Relaxed structures: F-43m ZnTe(111)B on Fm-3m Mg2Ge(111)

4 cells of ZnTe(111)B on 4 of Mg2Ge(111), with [01-1] along [10-1]; the film is strained by +4.2% and +4.2% in the plane and −2.2% along its normal. The learned potential PET-MAD placed the film on the substrate, for up to three pairs of terminations. DFT then relaxed up to 6 Å on each side of the interface, with the rest of the substrate held and the rest of the film rigid, and the same atoms of each slab alone.

The interface (28 Ge, 56 Mg, 28 Te and 28 Zn atoms), relaxed in r2SCAN+rVV10:
140
Lattice="8.9696 0 0 -4.4848 7.7679 0 0 0 60.48" pbc="T T F"
Mg 0 2.59 6.6
Mg 4.484 2.59 6.6
Mg -2.243 6.474 6.6
Mg 2.242 6.474 6.6
Ge 4.483 0 7.302
Ge 8.968 0 7.302
Ge 2.241 3.884 7.302
Ge 6.726 3.884 7.302
Mg 2.243 1.295 8.301
Mg 6.728 1.295 8.301
Mg 0.001 5.179 8.301
Mg 4.486 5.179 8.301
Mg 0.001 0 10.099
Mg 4.486 0 10.099
Mg -2.241 3.884 10.099
Mg 2.244 3.884 10.099
Ge 2.243 1.295 11.04
Ge 6.727 1.295 11.04
Ge 0 5.179 11.04
Ge 4.485 5.179 11.04
Mg 0 2.589 11.94
Mg 4.485 2.589 11.94
Mg -2.242 6.473 11.94
Mg 2.242 6.473 11.94
Mg 2.242 1.295 13.771
Mg 6.727 1.295 13.771
Mg 0 5.179 13.771
Mg 4.485 5.179 13.771
Ge 0 2.589 14.686
Ge 4.485 2.589 14.686
Ge -2.242 6.473 14.686
Ge 2.242 6.473 14.686
Mg 0 0 15.602
Mg 4.485 0 15.602
Mg -2.242 3.884 15.602
Mg 2.242 3.884 15.602
Mg 0 2.589 17.433
Mg 4.485 2.589 17.433
Mg -2.242 6.473 17.433
Mg 2.242 6.473 17.433
Ge 0 0 18.348
Ge 4.485 0 18.348
Ge -2.242 3.884 18.348
Ge 2.242 3.884 18.348
Mg 2.242 1.295 19.264
Mg 6.727 1.295 19.264
Mg 0 5.179 19.264
Mg 4.485 5.179 19.264
Mg 0 0 21.095
Mg 4.485 0 21.095
Mg -2.242 3.884 21.095
Mg 2.242 3.884 21.095
Ge 2.242 1.295 22.01
Ge 6.727 1.295 22.01
Ge 0 5.179 22.01
Ge 4.485 5.179 22.01
Mg 0 2.589 22.925
Mg 4.485 2.589 22.925
Mg -2.242 6.473 22.925
Mg 2.242 6.473 22.925
Mg 2.242 1.295 24.756
Mg 6.727 1.295 24.756
Mg 0 5.179 24.756
Mg 4.485 5.179 24.756
Ge 4.486 2.589 25.642
Ge 0.001 2.58 25.681
Ge -2.249 6.478 25.683
Ge 2.251 6.478 25.681
Mg -4.483 7.767 26.546
Mg 4.488 0.01 26.624
Mg 2.256 3.877 26.621
Mg 6.721 3.877 26.624
Mg 4.481 2.592 28.388
Mg -0.004 2.655 28.467
Mg -2.194 6.446 28.47
Mg 2.185 6.445 28.467
Ge 8.962 0.005 29.355
Ge -2.242 3.889 29.365
Ge 2.235 3.889 29.359
Ge -0.003 7.766 29.364
Mg 2.358 1.364 30.256
Mg 6.613 1.361 30.26
Mg 4.484 5.045 30.256
Mg 0.003 5.178 30.329
Zn -4.47 7.762 31.739
Te 2.18 1.276 33.173
Te 6.767 1.275 33.175
Te -0.012 5.189 33.184
Te 4.473 5.247 33.174
Zn 4.471 2.601 33.965
Zn -0.012 2.659 34.04
Zn -2.203 6.455 34.038
Zn 2.18 6.455 34.04
Te 4.475 2.6 36.622
Te -0.011 2.599 36.674
Te -2.255 6.485 36.673
Te 2.232 6.484 36.674
Zn 4.475 0.01 37.441
Zn 8.96 0.01 37.441
Zn 2.233 3.894 37.441
Zn 6.717 3.894 37.441
Te 4.474 0.011 40.083
Te 8.959 0.011 40.083
Te 2.232 3.895 40.083
Te 6.717 3.895 40.083
Zn 2.233 1.305 40.878
Zn 6.717 1.305 40.878
Zn -0.01 5.189 40.878
Zn 4.475 5.189 40.878
Te 2.232 1.305 43.52
Te 6.717 1.305 43.52
Te -0.01 5.189 43.52
Te 4.474 5.189 43.52
Zn -0.01 2.599 44.315
Zn 4.475 2.599 44.315
Zn -2.252 6.483 44.315
Zn 2.233 6.483 44.315
Te -0.01 2.6 46.957
Te 4.474 2.6 46.957
Te -2.253 6.484 46.957
Te 2.232 6.484 46.957
Zn 4.475 0.01 47.752
Zn 8.96 0.01 47.752
Zn 2.233 3.894 47.752
Zn 6.717 3.894 47.752
Te 4.474 0.016 50.391
Te 8.959 0.014 50.395
Te 2.233 3.896 50.391
Te 6.714 3.897 50.391
Zn 2.236 1.312 51.219
Zn 6.714 1.312 51.219
Zn -0.011 5.194 51.151
Zn 4.474 5.19 51.221
Te -0.013 5.192 53.833
Te 2.357 1.381 53.877
Te 6.585 1.38 53.875
Zn -0.015 2.418 53.898
Te 4.471 5.037 53.879
Zn -2.421 6.577 53.896
Zn 2.393 6.577 53.899

The strained slab of F-43m ZnTe(111)B alone (28 Te and 28 Zn atoms), relaxed in r2SCAN+rVV10:
56
Lattice="8.9696 0 0 -4.4848 7.7679 0 0 0 34.56" pbc="T T F"
Te -0.003 5.189 6.786
Te 2.238 1.306 6.911
Te 6.714 1.311 6.906
Te 4.481 5.187 6.909
Zn -0.003 0.009 7.357
Zn 0.001 2.795 7.857
Zn -2.075 6.385 7.854
Zn 2.074 6.378 7.856
Zn 4.495 2.59 8.002
Te -0.01 2.608 10.512
Te -2.244 6.481 10.51
Te 2.228 6.482 10.511
Te 4.475 2.602 10.587
Zn 4.477 0.011 11.314
Zn 8.962 0.011 11.314
Zn 2.235 3.895 11.314
Zn 6.72 3.895 11.314
Te 4.477 0.011 13.957
Te 8.962 0.011 13.957
Te 2.235 3.895 13.957
Te 6.719 3.895 13.957
Zn 2.235 1.305 14.752
Zn 6.72 1.305 14.752
Zn -0.007 5.189 14.752
Zn 4.477 5.189 14.752
Te 2.235 1.306 17.394
Te 6.719 1.306 17.394
Te -0.008 5.19 17.394
Te 4.477 5.19 17.394
Zn -0.007 2.6 18.189
Zn 4.477 2.6 18.189
Zn -2.25 6.484 18.189
Zn 2.235 6.484 18.189
Te -0.008 2.601 20.831
Te 4.477 2.601 20.831
Te -2.25 6.485 20.831
Te 2.235 6.485 20.831
Zn 4.477 0.011 21.626
Zn 8.962 0.011 21.626
Zn 2.235 3.895 21.626
Zn 6.72 3.895 21.626
Te -0.008 0.014 24.269
Te 4.477 0.017 24.265
Te 2.236 3.897 24.265
Te 6.716 3.897 24.265
Zn -0.008 5.195 25.025
Zn 2.239 1.313 25.093
Zn 6.716 1.313 25.093
Zn 4.476 5.19 25.095
Te 6.588 1.381 27.749
Te -0.011 5.193 27.707
Te 2.359 1.381 27.751
Zn -0.012 2.418 27.772
Te 4.474 5.038 27.752
Zn -2.418 6.578 27.77
Zn 2.396 6.578 27.773

The interface (28 Ge, 56 Mg, 28 Te and 28 Zn atoms), relaxed in r2SCAN+rVV10:
140
Lattice="8.9696 0 0 -4.4848 7.7679 0 0 0 64.8" pbc="T T F"
Mg 0 2.59 6.887
Mg 4.484 2.59 6.887
Mg -2.243 6.474 6.887
Mg 2.242 6.474 6.887
Ge 4.483 0 7.589
Ge 8.968 0 7.589
Ge 2.241 3.884 7.589
Ge 6.726 3.884 7.589
Mg 2.243 1.295 8.588
Mg 6.728 1.295 8.588
Mg 0.001 5.179 8.588
Mg 4.486 5.179 8.588
Mg 0.001 0 10.386
Mg 4.486 0 10.386
Mg -2.241 3.884 10.386
Mg 2.244 3.884 10.386
Ge 2.243 1.295 11.327
Ge 6.727 1.295 11.327
Ge 0 5.179 11.327
Ge 4.485 5.179 11.327
Mg 0 2.589 12.227
Mg 4.485 2.589 12.227
Mg -2.242 6.473 12.227
Mg 2.242 6.473 12.227
Mg 2.242 1.295 14.058
Mg 6.727 1.295 14.058
Mg 0 5.179 14.058
Mg 4.485 5.179 14.058
Ge 0 2.589 14.973
Ge 4.485 2.589 14.973
Ge -2.242 6.473 14.973
Ge 2.242 6.473 14.973
Mg 0 0 15.889
Mg 4.485 0 15.889
Mg -2.242 3.884 15.889
Mg 2.242 3.884 15.889
Mg 0 2.589 17.72
Mg 4.485 2.589 17.72
Mg -2.242 6.473 17.72
Mg 2.242 6.473 17.72
Ge 0 0 18.635
Ge 4.485 0 18.635
Ge -2.242 3.884 18.635
Ge 2.242 3.884 18.635
Mg 2.242 1.295 19.55
Mg 6.727 1.295 19.55
Mg 0 5.179 19.55
Mg 4.485 5.179 19.55
Mg 0 0 21.381
Mg 4.485 0 21.381
Mg -2.242 3.884 21.381
Mg 2.242 3.884 21.381
Ge 2.242 1.295 22.297
Ge 6.727 1.295 22.297
Ge 0 5.179 22.297
Ge 4.485 5.179 22.297
Mg 0 2.589 23.212
Mg 4.485 2.589 23.212
Mg -2.242 6.473 23.212
Mg 2.242 6.473 23.212
Mg 2.242 1.295 25.043
Mg 6.727 1.295 25.043
Mg 0 5.179 25.043
Mg 4.485 5.179 25.043
Ge 0.008 2.586 25.945
Ge 4.494 2.584 25.945
Ge 2.249 6.468 25.945
Ge -2.234 6.469 25.962
Mg -2.23 3.871 26.932
Mg 2.258 3.876 26.918
Mg -4.477 7.763 26.93
Mg 0.019 7.764 26.933
Mg 0.016 2.605 28.731
Mg 4.462 2.603 28.738
Mg 2.237 6.454 28.733
Mg -2.245 6.477 28.763
Ge 4.497 0 29.675
Ge -2.236 3.878 29.671
Ge 2.248 3.881 29.654
Ge -4.479 7.766 29.662
Mg 6.765 1.282 30.436
Mg 2.269 1.299 30.623
Mg 0.042 5.155 30.612
Mg 4.494 5.154 30.621
Te -0.132 5.221 33.443
Te 2.2 1.171 33.459
Te 4.553 5.26 33.457
Zn -2.264 6.469 34.428
Zn 2.208 5.429 34.647
Zn 0.877 3.108 34.651
Zn 3.532 3.127 34.662
Te 4.486 2.576 37.05
Te -0.018 2.576 37.058
Te -2.254 6.466 37.055
Te 2.231 6.474 37.054
Zn 2.241 3.872 37.842
Zn 6.719 3.89 37.813
Zn -0.021 7.753 37.813
Zn 4.486 7.752 37.812
Te 2.223 3.881 40.477
Te 6.708 3.881 40.477
Te -0.019 7.765 40.477
Te 4.466 7.765 40.477
Zn 2.224 1.292 41.272
Zn 6.708 1.292 41.272
Zn -0.019 5.176 41.272
Zn 4.466 5.176 41.272
Te 2.223 1.292 43.914
Te 6.708 1.292 43.914
Te -0.019 5.176 43.914
Te 4.466 5.176 43.914
Zn -0.019 2.586 44.709
Zn 4.466 2.586 44.709
Zn -2.261 6.47 44.709
Zn 2.224 6.47 44.709
Te -0.019 2.587 47.352
Te 4.466 2.587 47.352
Te -2.262 6.471 47.352
Te 2.223 6.471 47.352
Zn 2.224 3.881 48.146
Zn 6.708 3.881 48.146
Zn -0.019 7.765 48.146
Zn 4.466 7.765 48.146
Te 2.223 3.881 50.789
Te 6.708 3.881 50.789
Te -0.019 7.765 50.789
Te 4.466 7.765 50.789
Zn 2.227 1.296 51.535
Zn 6.705 1.296 51.544
Zn -0.018 5.178 51.516
Zn 4.466 5.174 51.544
Te 2.301 1.34 54.221
Te 6.628 1.341 54.243
Te 4.469 5.08 54.24
Te -0.013 5.179 54.262
Zn -0.015 2.499 54.411
Zn -2.336 6.517 54.405
Zn 2.31 6.516 54.418
Zn 4.459 2.585 55.545
Te 4.332 2.534 57.955

The strained slab of F-43m ZnTe(111)B alone (28 Te and 28 Zn atoms), relaxed in r2SCAN+rVV10:
56
Lattice="8.9696 0 0 -4.4848 7.7679 0 0 0 38.4" pbc="T T F"
Te 2.233 1.24 6.939
Te -0.049 5.185 6.938
Te 4.51 5.182 6.939
Zn 0.562 2.905 8.015
Zn 3.901 2.905 8.019
Zn 2.232 5.795 8.015
Zn -2.252 6.458 7.958
Te -0.031 2.564 10.557
Te 4.485 2.564 10.56
Te -2.258 6.457 10.591
Te 2.227 6.474 10.557
Zn 6.714 3.893 11.346
Zn -0.037 7.736 11.346
Zn 4.494 7.737 11.346
Zn 2.229 3.866 11.364
Te 2.223 3.866 13.997
Te 6.708 3.866 13.997
Te -0.02 7.75 13.997
Te 4.465 7.75 13.997
Zn 2.223 1.276 14.792
Zn 6.708 1.276 14.792
Zn -0.019 5.16 14.792
Zn 4.465 5.16 14.792
Te 2.223 1.277 17.434
Te 6.708 1.277 17.434
Te -0.02 5.161 17.434
Te 4.465 5.161 17.434
Zn -0.019 2.571 18.229
Zn 4.465 2.571 18.229
Zn -2.262 6.455 18.229
Zn 2.223 6.455 18.229
Te -0.02 2.571 20.871
Te 4.465 2.571 20.871
Te -2.262 6.455 20.871
Te 2.223 6.455 20.871
Zn 2.223 3.866 21.666
Zn 6.708 3.866 21.666
Zn -0.019 7.75 21.666
Zn 4.466 7.75 21.666
Te 2.223 3.866 24.308
Te 6.708 3.866 24.308
Te -0.02 7.75 24.308
Te 4.465 7.75 24.308
Zn -0.019 5.162 25.035
Zn 2.227 1.281 25.054
Zn 6.704 1.28 25.064
Zn 4.466 5.159 25.064
Te 2.3 1.325 27.74
Te 6.627 1.326 27.762
Te 4.469 5.065 27.76
Te -0.014 5.163 27.782
Zn -0.016 2.484 27.93
Zn -2.336 6.502 27.924
Zn 2.309 6.501 27.938
Zn 4.459 2.57 29.065
Te 4.331 2.518 31.475
